Relaxed surfaces of Ag16GaAl15Se8S24 (P1)

Miller indices refer to the conventional cell with roughly a = 11.9 Å, b = 12.9 Å, c = 11.7 Å, alpha = 117.0°, beta = 61.4°, gamma = 102.5°. A slab's termination, or an adsorbate's site, needn't be the most stable one. Unless it was free, the lattice is the bulk crystal's, which may come from another functional.

A (1-32) slab (48 Ag, 45 Al, 3 Ga, 72 S and 24 Se atoms), relaxed in r2SCAN with the first 64 atoms held:
192
Lattice="19.3778 0 0 8.2348 17.7395 0 0 0 24.9805" pbc="T T F"
S 15.225 0.541 11.306
S 8.984 2.759 11.309
S 2.746 4.976 11.303
S 15.914 7.189 11.321
S 9.646 9.411 11.307
S 22.794 11.628 11.302
S 16.558 13.845 11.305
S 10.317 16.06 11.305
Ag 17.782 0.731 11.377
Ag 11.542 2.956 11.38
Ag 5.299 5.182 11.36
Ag 18.468 7.376 11.384
Ag 12.199 9.613 11.386
Ag 5.973 11.819 11.378
Ag 19.117 14.034 11.382
Ag 12.872 16.237 11.375
Al 8.134 0.67 11.527
Al 1.898 2.887 11.528
Al 15.04 5.11 11.525
Al 8.801 7.322 11.527
Al 21.944 9.541 11.525
Al 15.703 11.759 11.53
Al 9.466 13.974 11.529
Al 22.608 16.193 11.525
S 5.879 0.726 11.684
S 19.021 2.963 11.702
S 12.786 5.187 11.698
S 6.548 7.403 11.701
S 19.69 9.616 11.704
S 13.45 11.837 11.704
S 7.212 14.051 11.704
S 20.354 16.268 11.7
S 2.744 1.892 13.375
S 15.907 4.108 13.36
S 9.673 6.325 13.361
S 22.814 8.539 13.356
S 16.575 10.756 13.36
S 10.337 12.979 13.365
S 23.477 15.194 13.359
S 17.242 17.41 13.359
Ga 5.024 1.775 13.535
Ag 14.871 1.776 13.536
Ag 8.639 3.992 13.544
Al 18.159 3.976 13.536
Al 11.925 6.196 13.533
Ag 21.778 6.207 13.537
Al 5.688 8.414 13.537
Ag 15.536 8.42 13.539
Ag 9.302 10.647 13.538
Al 18.827 10.63 13.537
Al 12.589 12.849 13.539
Ag 22.448 12.859 13.535
Ag 16.205 15.077 13.537
Al 25.728 15.064 13.538
Ag 9.962 17.296 13.531
Al 19.493 17.282 13.533
Se 12.198 1.729 13.669
Se 5.967 3.975 13.656
Se 19.105 6.158 13.679
Se 12.863 8.383 13.67
Se 6.627 10.6 13.671
Se 19.771 12.814 13.674
Se 13.532 15.033 13.672
Se 26.667 17.25 13.671
S 5.513 0.435 6.916
S 18.656 2.652 6.921
S 12.416 4.864 6.914
S 6.178 7.088 6.918
S 19.321 9.299 6.921
S 13.077 11.522 6.917
S 6.847 13.741 6.921
S 19.987 15.958 6.92
S 15.514 0.779 7.575
S 9.277 2.993 7.575
S 3.04 5.209 7.571
S 16.179 7.417 7.553
S 9.938 9.645 7.575
S 23.082 11.866 7.57
S 16.847 14.086 7.571
S 10.61 16.298 7.574
Ag 7.765 0.955 7.742
Ag 14.676 5.376 7.719
Ag 8.428 7.607 7.748
Ag 21.574 9.828 7.741
Ag 15.325 12.055 7.737
Ag 9.098 14.262 7.748
Ag 22.239 16.482 7.745
Ag 1.528 3.171 7.75
Al 17.695 1.038 7.96
Al 11.458 3.253 7.959
Al 5.22 5.472 7.956
Al 18.358 7.68 7.951
Al 12.119 9.909 7.958
Al 5.885 12.126 7.957
Al 19.028 14.343 7.958
Al 12.791 16.56 7.957
Ag 5.208 1.375 9.241
Ag 18.339 3.594 9.244
Ag 12.107 5.812 9.233
Ag 5.865 8.03 9.242
Ag 19.015 10.239 9.246
Ag 12.768 12.465 9.243
Ag 25.911 14.681 9.246
Ag 19.675 16.9 9.244
S 12.364 1.69 9.271
S 6.128 3.907 9.263
S 19.268 6.121 9.264
S 13.007 8.341 9.278
S 6.79 10.559 9.266
S 19.933 12.776 9.266
S 13.699 14.991 9.26
S 26.838 17.211 9.266
Al 14.633 1.682 9.431
Al 8.396 3.897 9.431
Al 21.537 6.114 9.426
Ga 15.299 8.349 9.43
Al 9.058 10.549 9.43
Al 22.202 12.768 9.427
Al 15.967 14.985 9.429
Al 9.729 17.202 9.429
Se 2.526 1.609 9.629
Se 15.661 3.831 9.623
Se 9.427 6.045 9.626
Se 22.565 8.263 9.622
Se 16.34 10.507 9.613
Se 10.09 12.696 9.628
Se 23.232 14.916 9.623
Se 16.995 17.134 9.624
S 12.54 5.002 15.349
S 20.112 16.089 15.348
S 5.653 0.567 15.372
S 18.774 2.786 15.354
S 6.304 7.218 15.352
S 19.442 9.433 15.351
S 13.206 11.655 15.354
S 6.965 13.871 15.355
Al 17.814 0.75 15.63
Al 11.576 2.966 15.628
Al 5.335 5.185 15.633
Al 18.478 7.399 15.633
Al 12.242 9.619 15.63
Al 6.001 11.834 15.631
Al 19.147 14.054 15.631
Al 12.909 16.274 15.629
Ag 8.277 0.395 15.78
S 15.546 0.716 15.78
Ag 2.028 2.62 15.79
S 9.308 2.918 15.779
Ag 15.174 4.837 15.777
S 3.068 5.137 15.779
Ag 8.939 7.052 15.777
S 16.21 7.355 15.779
Ag 22.075 9.264 15.777
S 9.973 9.575 15.779
Ag 15.841 11.483 15.775
S 23.109 11.778 15.76
Ag 9.603 13.706 15.781
S 16.877 14.008 15.777
Ag 22.746 15.955 15.763
S 10.64 16.23 15.775
Al 1.482 0.063 17.066
Ag 4.766 2.126 17.144
Al 14.62 2.29 17.067
Ag 17.912 4.354 17.134
Al 8.383 4.494 17.065
Ag 11.677 6.569 17.132
Al 21.523 6.712 17.068
Ag 5.439 8.788 17.133
Al 15.288 8.932 17.065
Ag 18.592 11.01 17.134
Al 9.049 11.151 17.066
Ag 12.343 13.224 17.136
Ga 22.2 13.354 17.094
Ag 25.479 15.439 17.132
Al 15.955 15.584 17.064
Ag 19.248 17.654 17.129
S 12.447 2.013 17.46
S 6.209 4.222 17.458
S 19.349 6.446 17.465
S 13.113 8.663 17.46
S 6.874 10.882 17.461
S 19.994 13.107 17.479
S 13.78 15.318 17.46
S 26.919 17.531 17.459
Se 2.472 1.759 18.224
Se 15.617 3.987 18.218
Se 9.381 6.192 18.213
Se 22.523 8.41 18.215
Se 16.292 10.627 18.21
Se 10.047 12.848 18.216
Se 23.185 15.087 18.211
Se 16.958 17.277 18.218

A (1-32) slab (48 Ag, 45 Al, 3 Ga, 72 S and 24 Se atoms), relaxed in r2SCAN with the first 64 atoms held:
192
Lattice="19.3778 0 0 8.2348 17.7395 0 0 0 25.0535" pbc="T T F"
S 12.349 1.666 11.304
S 6.086 3.888 11.32
S 19.25 6.104 11.305
S 13.015 8.321 11.307
S 6.779 10.534 11.302
S 19.917 12.752 11.305
S 13.679 14.975 11.311
S 26.819 17.189 11.304
Al 14.6 1.538 11.479
Ag 5.07 1.553 11.476
Ga 8.367 3.771 11.481
Ag 18.213 3.771 11.481
Ag 11.981 5.988 11.489
Al 21.501 5.972 11.481
Ag 5.743 8.203 11.482
Al 15.267 8.192 11.479
Al 9.03 10.409 11.482
Ag 18.878 10.416 11.485
Ag 12.644 12.643 11.484
Al 22.169 12.625 11.482
Al 15.931 14.845 11.484
Ag 25.791 14.855 11.48
Al 9.693 17.06 11.483
Ag 19.547 17.073 11.482
Se 2.397 1.506 11.617
Se 15.54 3.725 11.614
Se 9.309 5.971 11.601
Se 22.447 8.154 11.624
Se 16.206 10.379 11.615
Se 9.969 12.595 11.616
Se 23.113 14.81 11.62
Se 16.874 17.029 11.618
S 15.817 7.046 13.349
S 15.148 0.393 13.351
Ag 17.701 0.599 13.408
S 8.938 2.607 13.368
Ag 11.492 2.794 13.431
S 2.669 4.829 13.355
Ag 5.223 5.03 13.433
Ag 18.375 7.236 13.425
S 9.582 9.262 13.352
Ag 12.141 9.451 13.43
S 22.718 11.478 13.352
Ag 5.896 11.655 13.423
S 16.483 13.698 13.353
Ag 19.041 13.888 13.424
S 10.242 15.916 13.356
Ag 12.8 16.113 13.428
Al 8.064 0.527 13.572
Al 1.825 2.74 13.574
Al 14.968 4.958 13.572
Al 8.727 7.177 13.578
Al 21.867 9.391 13.577
Al 15.632 11.61 13.573
Al 9.393 13.827 13.574
Al 22.534 16.044 13.575
S 5.81 0.604 13.745
S 18.95 2.821 13.748
S 13.378 11.686 13.748
S 7.138 13.882 13.732
S 20.279 16.12 13.749
S 12.714 5.033 13.751
S 6.474 7.254 13.752
S 19.614 9.468 13.752
S 2.67 1.571 6.882
S 15.805 3.793 6.881
S 9.576 6.009 6.866
S 22.711 8.222 6.881
S 16.459 10.447 6.877
S 10.231 12.662 6.879
S 23.373 14.872 6.886
S 17.14 17.088 6.876
Se 11.975 1.528 7.439
Se 5.744 3.744 7.442
Se 18.88 5.965 7.438
Se 12.644 8.181 7.439
Se 6.405 10.396 7.437
Se 19.545 12.64 7.425
Se 13.309 14.831 7.443
Se 26.449 17.049 7.437
Al 4.53 1.781 7.931
Ag 14.571 1.929 7.888
Al 17.667 4.002 7.93
Ag 8.346 4.143 7.871
Al 11.431 6.216 7.926
Ag 21.474 6.362 7.891
Al 5.193 8.434 7.93
Ag 15.239 8.582 7.885
Ga 18.35 10.644 7.902
Ag 8.999 10.797 7.888
Al 12.089 12.873 7.932
Ag 22.13 13.007 7.888
Al 25.236 15.085 7.93
Ag 15.907 15.227 7.891
Al 18.997 17.304 7.931
Ag 9.666 17.447 7.888
Ag 8.224 0.282 9.101
Ag 1.985 2.504 9.104
Ag 15.124 4.727 9.104
Ag 8.885 6.95 9.081
Ag 22.035 9.155 9.108
Ag 15.775 11.383 9.107
Ag 9.551 13.594 9.104
Ag 22.697 15.806 9.11
S 5.557 0.322 9.273
S 18.694 2.543 9.272
S 12.455 4.762 9.275
S 6.223 6.976 9.272
S 19.379 9.194 9.29
S 13.117 11.413 9.273
S 6.887 13.628 9.271
S 20.027 15.847 9.273
Al 17.738 0.475 9.454
Al 11.5 2.693 9.456
Al 5.264 4.91 9.457
Al 18.407 7.133 9.454
Al 12.165 9.345 9.457
Al 5.93 11.562 9.454
Al 19.068 13.781 9.46
Al 12.832 15.997 9.459
S 15.478 0.448 9.703
S 9.238 2.654 9.683
S 3.003 4.881 9.706
S 16.145 7.105 9.701
S 9.906 9.319 9.705
S 23.049 11.535 9.707
S 16.808 13.75 9.71
S 10.572 15.97 9.707
S 2.694 1.676 15.371
S 15.836 3.896 15.37
S 9.597 6.109 15.369
S 22.738 8.332 15.375
S 16.5 10.548 15.37
S 10.264 12.766 15.371
S 23.379 14.981 15.382
S 17.165 17.2 15.37
Al 4.953 1.634 15.583
Al 18.094 3.854 15.585
Al 11.855 6.067 15.586
Al 5.619 8.288 15.589
Al 18.758 10.504 15.587
Al 12.522 12.721 15.584
Ga 25.665 14.955 15.585
Al 19.422 17.153 15.586
Se 12.241 1.563 15.706
Se 6 3.786 15.696
Se 19.143 6.005 15.697
Se 12.906 8.218 15.698
Se 6.669 10.439 15.699
Se 19.807 12.655 15.696
Se 13.572 14.872 15.693
Se 26.72 17.116 15.68
Ag 14.979 1.445 15.776
Ag 8.738 3.652 15.774
Ag 21.882 5.882 15.776
Ag 15.646 8.096 15.771
Ag 9.407 10.316 15.773
Ag 22.547 12.526 15.775
Ag 16.31 14.748 15.774
Ag 10.076 16.961 15.781
Al 17.413 0.887 17.134
Al 11.176 3.098 17.134
Al 4.941 5.317 17.133
Al 18.081 7.536 17.132
Al 11.844 9.752 17.13
Al 5.612 11.972 17.136
Al 18.745 14.185 17.132
Al 12.514 16.402 17.132
Ag 7.994 1.006 17.154
Ag 1.759 3.225 17.152
Ag 14.893 5.44 17.152
Ag 8.658 7.656 17.152
Ag 21.795 9.877 17.157
Ag 15.559 12.091 17.153
Ag 9.332 14.297 17.169
Ag 22.459 16.535 17.154
S 5.459 0.519 17.462
S 18.602 2.738 17.463
S 12.36 4.953 17.464
S 6.125 7.171 17.467
S 19.262 9.391 17.467
S 13.026 11.607 17.463
S 6.801 13.823 17.484
S 19.924 16.042 17.468
S 15.52 0.657 18.114
S 9.28 2.876 18.113
S 3.046 5.092 18.112
S 16.184 7.308 18.108
S 9.948 9.524 18.109
S 23.093 11.742 18.111
S 16.849 13.959 18.11
S 10.62 16.172 18.114

A (112) slab (48 Ag, 45 Al, 3 Ga, 72 S and 24 Se atoms), relaxed in r2SCAN with the first 64 atoms held:
192
Lattice="19.3755 0 0 -8.2371 17.7424 0 0 0 24.9766" pbc="T T F"
Se 18.289 0.784 11.305
Se 5.138 2.999 11.305
Se 11.408 5.228 11.325
Se -1.753 7.436 11.304
Se 4.481 9.655 11.302
Se 10.716 11.872 11.306
Se -2.427 14.089 11.306
Se 3.814 16.308 11.305
Ag 1.588 0.752 11.436
Al 11.109 0.751 11.439
Al 17.346 2.968 11.44
Al 4.203 5.187 11.438
Ag 14.083 5.175 11.441
Ag 0.922 7.395 11.441
Al 10.44 7.408 11.44
Al -2.696 9.62 11.442
Ag 7.156 9.604 11.439
Al 3.538 11.84 11.44
Ag 13.388 11.812 11.427
Ag 0.247 14.041 11.441
Al 9.778 14.059 11.444
Al -3.366 16.276 11.439
Ag 6.489 16.259 11.439
Ag 7.809 2.941 11.452
S 8.858 0.617 11.615
S 15.095 2.836 11.614
S 1.951 5.06 11.616
S 8.189 7.27 11.613
S 14.428 9.485 11.615
S 1.287 11.709 11.616
S 7.525 13.927 11.614
S -5.62 16.164 11.595
S 11.968 1.767 13.273
S -1.171 3.981 13.275
S 5.066 6.198 13.272
S 11.301 8.415 13.277
S -1.834 10.633 13.276
S 4.4 12.857 13.269
S 10.613 15.065 13.293
S -2.502 17.289 13.272
Al 14.221 1.841 13.448
Al 7.319 6.275 13.45
Al 6.653 12.929 13.447
Al -0.248 17.363 13.45
Al 1.082 4.061 13.45
Al 13.556 8.494 13.451
Al 0.419 10.71 13.452
Ga -6.48 15.155 13.461
Ag 4.491 1.775 13.596
Ag 10.722 3.998 13.599
Ag -2.409 6.215 13.595
Ag 3.832 8.43 13.592
Ag 10.061 10.648 13.595
Ag -3.079 12.861 13.6
Ag 3.159 15.087 13.597
Ag 9.391 17.3 13.59
S 1.934 1.973 13.672
S 8.168 4.186 13.673
S 14.409 6.408 13.674
S 1.273 8.624 13.675
S 7.503 10.841 13.669
S -5.63 13.035 13.658
S 0.601 15.275 13.671
S 6.834 17.496 13.67
Se 8.566 0.755 6.759
Se 14.809 2.976 6.758
Se 1.664 5.19 6.76
Se 7.903 7.411 6.757
Se 14.135 9.621 6.76
Se 0.997 11.84 6.762
Se 7.238 14.06 6.763
Se -5.905 16.276 6.755
S 18.535 0.498 7.515
S 5.397 2.721 7.516
S 11.634 4.95 7.498
S -1.507 7.156 7.515
S 4.729 9.371 7.513
S 10.964 11.59 7.516
S -2.174 13.807 7.517
S 4.063 16.019 7.514
Ag 10.858 0.369 7.84
Ag 17.103 2.595 7.84
Ag 3.96 4.815 7.84
Ag 10.204 7.045 7.826
Ag -2.944 9.25 7.842
Ag 3.294 11.466 7.84
Ag 9.532 13.688 7.846
Ag -3.609 15.903 7.839
Al 1.334 0.23 7.906
Al 7.571 2.451 7.913
Al 13.808 4.675 7.902
Al 0.667 6.888 7.909
Al 6.903 9.106 7.908
Al 13.138 11.32 7.909
Al 0 13.538 7.912
Al 6.238 15.756 7.912
S 2.256 1.81 9.189
Ag 14.36 2.114 9.192
S 8.471 4.026 9.217
Ag 1.22 4.334 9.198
S 14.732 6.245 9.197
Ag 7.456 6.546 9.188
S 1.59 8.462 9.198
Ag 13.691 8.765 9.197
S 7.824 10.679 9.2
Ag 0.553 10.984 9.199
S -5.314 12.896 9.195
Ag 6.788 13.202 9.198
S 0.923 15.113 9.201
Ag -6.344 15.419 9.192
S 7.16 17.333 9.199
Ag -0.115 17.634 9.195
Al 4.524 1.763 9.343
Al -2.376 6.199 9.345
Al 3.858 8.417 9.344
Al 10.092 10.636 9.346
Al -3.046 12.851 9.347
Al 3.192 15.069 9.347
Al 9.429 17.287 9.348
Ga 10.764 3.987 9.358
S 11.738 1.923 9.615
S -1.413 4.163 9.625
S 4.822 6.381 9.623
S 11.056 8.6 9.625
S -2.082 10.815 9.626
S 4.155 13.033 9.624
S 10.396 15.253 9.629
S -2.748 17.47 9.623
Se 1.711 5.336 15.35
Se 7.942 7.556 15.35
Se 8.612 0.899 15.352
Se 14.845 3.118 15.35
Se 14.18 9.772 15.352
Se 1.041 11.99 15.352
Se 7.27 14.207 15.351
Se -5.852 16.429 15.379
Al 1.339 0.834 15.545
Al 7.581 3.045 15.548
Al 13.817 5.266 15.548
Al 0.681 7.484 15.549
Al 6.911 9.705 15.546
Al 13.148 11.92 15.545
Al 0.011 14.137 15.547
Al 6.244 16.356 15.545
S 18.447 0.819 15.707
Ag 11.289 1.14 15.731
S 5.313 3.03 15.711
Ag 17.523 3.351 15.733
S 11.548 5.259 15.71
Ag 4.39 5.544 15.724
S -1.589 7.473 15.711
Ag 10.621 7.787 15.736
S 4.639 9.704 15.691
Ag -2.516 10.005 15.733
S 10.879 11.91 15.71
Ag 3.717 12.228 15.733
S -2.257 14.13 15.707
S 3.975 16.35 15.709
Ag -3.174 16.661 15.732
Ag 9.943 14.435 15.751
Al 4.405 1.463 17.017
Al 10.64 3.694 17.018
Al -2.495 5.907 17.018
Ga 3.751 8.139 17.047
Al 9.976 10.343 17.019
Al -3.163 12.564 17.014
Al 3.073 14.783 17.018
Al 9.306 16.997 17.019
Ag 13.85 1.553 17.227
Ag 0.714 3.773 17.223
Ag 6.942 5.995 17.219
Ag 13.188 8.204 17.229
Ag 0.056 10.415 17.229
Ag 6.281 12.637 17.227
Ag -6.864 14.855 17.241
Ag -0.617 17.077 17.231
S 2.225 1.731 17.403
S 8.459 3.957 17.402
S 14.699 6.168 17.404
S 1.539 8.373 17.425
S 7.794 10.602 17.404
S -5.344 12.824 17.4
S 0.892 15.039 17.404
S 7.125 17.258 17.402
S 11.6 2.079 18.057
S -1.536 4.291 18.056
S 4.694 6.483 18.063
S 10.937 8.729 18.058
S -2.197 10.952 18.052
S 4.034 13.17 18.058
S 10.264 15.386 18.067
S -2.868 17.596 18.061

A (110) slab (32 Ag, 30 Al, 2 Ga, 48 S and 16 Se atoms), relaxed in r2SCAN with the first 64 atoms held:
128
Lattice="11.7033 0 0 -0.1514 15.5552 0 0 0 28.2484" pbc="T T F"
Se 5.697 4.061 11.069
Se 11.55 4.058 11.07
S 0.171 0.056 11.186
S 6.019 0.058 11.188
Ag 4.179 1.857 11.181
Ag 10.035 1.852 11.162
Al 4.188 5.901 11.192
Al 10.039 5.896 11.196
S 5.38 7.823 11.172
S 11.229 7.82 11.178
Al 4.209 9.763 11.164
Al 10.062 9.76 11.168
Ag 4.216 13.654 11.32
Ag 10.068 13.655 11.322
S 5.622 11.517 11.368
S 11.472 11.517 11.37
Se 2.698 9.71 13.007
Se 8.547 9.71 13.008
S 3.019 5.71 13.124
S 8.87 5.701 13.127
Ag 1.178 7.508 13.115
Ag 7.032 7.504 13.11
Al 1.188 11.55 13.131
Al 7.036 11.549 13.132
S 2.379 13.473 13.115
S 8.226 13.472 13.11
Al 1.21 15.414 13.099
Al 7.06 15.415 13.101
S 2.771 1.616 13.303
S 8.621 1.62 13.274
Ag 7.21 3.746 13.255
Ag 1.363 3.756 13.255
Se 11.403 15.33 14.945
Se 5.551 15.366 14.946
S 5.376 3.571 15.048
Al 4.21 5.512 15.036
Al 10.062 5.505 15.039
Ag 9.869 13.137 15.048
Al 4.188 1.647 15.067
Ga 10.047 1.633 15.065
S 11.254 3.579 15.062
S 0.018 11.355 15.061
S 5.867 11.359 15.063
Ag 4.032 13.163 15.053
S 5.627 7.265 15.234
S 11.474 7.263 15.237
Ag 4.217 9.399 15.191
Ag 10.066 9.399 15.191
Se 2.702 5.467 16.881
Se 8.551 5.459 16.881
S 3.021 1.457 17
S 8.848 1.464 17.012
Ag 1.191 3.263 17.005
Ag 7.019 3.268 16.992
Al 1.184 7.299 17.002
Al 7.04 7.298 17.001
S 2.375 9.221 16.978
S 8.23 9.221 16.985
Al 1.208 11.161 16.974
Al 7.059 11.16 16.975
Ag 1.221 15.055 17.128
Ag 7.067 15.052 17.136
S 2.623 12.915 17.175
S 8.471 12.915 17.175
Se 5.719 8.3 6.726
Se 11.577 8.333 6.706
S 5.42 12.046 7.123
S 11.251 12.035 7.128
S 0.306 4.217 7.19
S 6.162 4.217 7.185
S 5.784 0.148 7.519
S 11.643 0.145 7.518
Ga 4.639 10.006 7.737
Ag 4.69 6.133 7.815
Ag 10.563 6.161 7.803
Al 10.516 10.015 7.762
Ag 4.61 2.519 7.963
Ag 10.466 2.51 7.964
Al 4.564 13.871 8.005
Al 10.418 13.874 8.008
Ag 6.898 7.832 9.027
Ag 1.025 7.878 9.022
Al 1.307 4.148 9.122
Al 7.16 4.144 9.12
Ag 1.08 11.59 9.15
S 8.385 2.18 9.249
S 8.872 9.885 9.246
Ag 6.943 11.594 9.154
Se 2.578 13.855 9.186
Se 8.432 13.861 9.187
Al 1.347 0.305 9.257
Al 7.192 0.305 9.257
S 2.537 2.183 9.258
S 2.998 9.888 9.258
S 2.738 5.924 9.438
S 8.605 5.909 9.43
Se 5.542 11.085 18.833
Se 11.394 11.087 18.831
Al 4.208 1.236 18.926
Al 10.058 1.237 18.922
S 0.01 7.151 18.934
S 5.864 7.152 18.932
S 5.202 14.884 18.879
S 11.054 14.886 18.87
Al 9.825 12.929 19.048
S 5.515 3.136 19.057
S 11.371 3.134 19.054
Al 3.972 12.927 19.051
Ag 4.089 5.314 19.182
Ag 9.943 5.309 19.178
Ag 3.786 9.058 19.163
Ag 9.641 9.058 19.17
Al 1.567 3.191 20.155
Al 7.419 3.192 20.151
Ag 1.364 14.473 20.2
Ag 7.219 14.472 20.205
Al 1.673 7.043 20.395
Al 7.524 7.044 20.395
Ag 1.765 10.778 20.527
Ag 7.618 10.78 20.527
Se 2.754 1.331 20.805
Se 8.606 1.333 20.804
S 2.996 12.875 20.997
S 8.853 12.876 20.996
S 2.365 5.028 21.068
S 8.218 5.029 21.064
S 2.69 8.623 21.379
S 8.539 8.624 21.383

A (1-10) slab (32 Ag, 30 Al, 2 Ga, 48 S and 16 Se atoms), relaxed in r2SCAN with the first 64 atoms held:
128
Lattice="11.7033 0 0 0.1526 15.5589 0 0 0 28.2413" pbc="T T F"
S 5.927 8.722 11.07
S 11.783 8.724 11.071
Ag 1.485 10.862 11.11
Ag 7.334 10.857 11.115
Al 1.514 3.106 11.241
Al 7.364 3.103 11.242
S 5.682 12.815 11.244
S 11.536 12.821 11.247
Se 11.707 1.259 11.33
S 0.324 5.028 11.258
S 6.172 5.026 11.261
Al 1.493 6.969 11.27
Al 7.34 6.967 11.271
Ag 1.677 14.62 11.261
Ag 7.523 14.612 11.259
Se 5.855 1.262 11.366
S 2.924 3.067 13.01
S 8.774 3.096 13.011
Ag 10.188 5.22 13.045
Ag 4.331 5.202 13.051
Al 4.34 1.313 13.206
Ga 10.199 1.314 13.192
S 2.683 7.164 13.183
S 8.531 7.171 13.182
Ag 4.519 8.967 13.192
Ag 10.374 8.967 13.192
Al 4.515 13.006 13.176
Al 10.365 13.01 13.177
S 3.326 14.93 13.197
S 9.153 14.918 13.206
Se 3 11.17 13.297
Se 8.854 11.17 13.298
S 5.925 12.969 14.944
S 11.778 12.972 14.944
Ag 1.496 15.094 14.996
Ag 7.324 15.107 15
S 5.529 1.512 15.12
S 11.407 1.499 15.129
Ag 1.516 3.315 15.136
Ag 7.362 3.314 15.127
Al 1.512 7.356 15.112
Al 7.364 7.356 15.114
S 0.32 9.278 15.131
S 6.175 9.28 15.127
Al 1.489 11.218 15.14
Al 7.344 11.219 15.141
Se 5.85 5.52 15.235
Se 11.703 5.518 15.233
S 2.924 7.321 16.878
S 8.779 7.321 16.878
Ag 4.321 9.459 16.901
Ag 10.188 9.457 16.927
Al 10.215 1.702 17.044
Al 4.362 1.706 17.051
S 3.172 3.628 17.069
S 9.023 3.625 17.061
Al 4.341 5.569 17.079
Al 10.191 5.565 17.075
S 2.679 11.42 17.053
S 8.535 11.415 17.054
Ag 4.521 13.217 17.067
Ag 10.372 13.219 17.067
Se 3.008 15.423 17.179
Se 8.856 15.423 17.171
S 5.857 4.428 6.861
S 11.71 4.425 6.864
S 0.336 0.831 7.167
S 6.175 0.833 7.18
S 5.556 8.68 7.247
S 11.402 8.679 7.249
Se 5.944 12.694 7.44
Se 11.791 12.697 7.442
Ag 0.93 6.582 7.717
Ag 6.786 6.582 7.716
Al 1.025 2.845 7.847
Al 6.872 2.848 7.848
Ag 1.323 10.285 8.043
Ag 7.185 10.281 8.041
Al 1.283 14.553 8.085
Al 7.13 14.554 8.089
Ag 10.303 1.114 9.042
Ag 4.457 1.108 9.074
Ag 4.76 4.866 9.076
Ag 10.608 4.866 9.077
Al 4.578 8.732 9.192
Al 10.43 8.734 9.197
S 3.179 14.491 9.192
S 9.029 14.497 9.192
S 2.687 2.952 9.309
S 8.535 2.955 9.308
Al 4.493 12.594 9.321
Al 10.342 12.6 9.327
Se 3.007 6.892 9.41
Se 8.858 6.893 9.414
S 3.346 10.688 9.363
S 9.2 10.691 9.371
S 5.812 1.734 18.807
S 11.659 1.727 18.805
S 5.529 5.694 19
S 11.37 5.685 19
Se 5.975 9.662 19.021
Al 1.505 11.662 18.981
Al 7.359 11.676 18.984
S 0.318 13.543 18.99
S 6.166 13.551 18.99
Ag 1.613 7.364 19.099
Ag 7.461 7.394 19.097
Se 0.129 9.652 19.062
Al 1.544 15.513 19.125
Al 7.397 15.516 19.123
Ag 1.674 3.668 19.223
Ag 7.532 3.677 19.219
Al 9.839 9.677 20.23
Ga 4.007 9.677 20.255
Ag 4.068 13.846 20.276
Ag 9.939 13.874 20.274
Ag 3.855 1.971 20.431
Ag 9.705 1.969 20.434
Al 3.887 5.819 20.485
Al 9.725 5.817 20.483
S 2.908 11.521 20.733
S 8.769 11.506 20.72
S 2.405 0.03 21.049
S 8.252 0.028 21.05
S 3.127 7.828 21.128
S 8.999 7.842 21.114
Se 2.818 4.138 21.536
Se 8.665 4.134 21.537
